Relaxed structures from a DFT study of the aqueous cleavage of the Ge-H bond of Ge(GeH3)2(SiH3)-H (a cluster model of SiGe) by HF; 3 further explicit waters

They can include metastable forms and fragments. Learned potentials proposed many of the starting structures.

The reactants' complex (1 F, 3 Ge, 17 H, 3 O and 1 Si atoms, singlet), relaxed in B3LYP-D4 in a continuum of water:
25
pbc="F F F"
Si 1.027 3.404 0.458
Ge 0.271 1.222 -0.155
Ge 1.026 0.685 -2.411
Ge -2.165 1.115 -0.048
H 0.862 0.194 0.834
F 1.571 -2.69 -0.535
O 1.296 -2.297 2.222
O -0.808 -2.429 -0.84
O -1.425 -2.148 1.752
H 2.512 3.489 0.419
H 0.578 3.765 1.83
H 0.479 4.409 -0.49
H 0.25 -0.521 -2.981
H 0.787 1.889 -3.347
H 2.532 0.349 -2.434
H -2.641 0.825 1.393
H -2.706 -0.002 -0.965
H -2.786 2.452 -0.503
H 0.567 -2.564 -0.705
H 1.536 -2.425 1.281
H 1.642 -1.419 2.442
H -1.009 -1.617 -1.334
H -1.146 -2.272 0.088
H -1.769 -1.272 1.986
H -0.479 -2.143 2.04

The products' complex (1 F, 3 Ge, 17 H, 3 O and 1 Si atoms, singlet), relaxed in B3LYP-D4 in a continuum of water:
25
pbc="F F F"
Si -2.255 0.447 -2.282
Ge -0.559 0.871 -0.633
Ge 1.756 0.589 -1.377
Ge -0.922 2.804 0.824
H -3.066 -2.563 -0.389
F -0.819 -0.554 0.543
O 0.707 -2.928 0.212
O 2.814 -1.682 1.626
O 0.824 -0.125 2.756
H -1.96 -0.813 -3.006
H -2.253 1.584 -3.239
H -3.581 0.351 -1.624
H 2.712 0.792 -0.188
H 1.96 -0.811 -1.98
H 2.039 1.66 -2.448
H 0.191 2.855 1.887
H -2.294 2.691 1.514
H -0.875 4.084 -0.032
H -2.597 -2.858 -0.911
H 0.081 -2.182 0.236
H 1.499 -2.57 0.671
H 2.184 -1.065 2.069
H 3.28 -1.129 0.98
H 0.975 0.833 2.732
H 0.159 -0.28 2.057
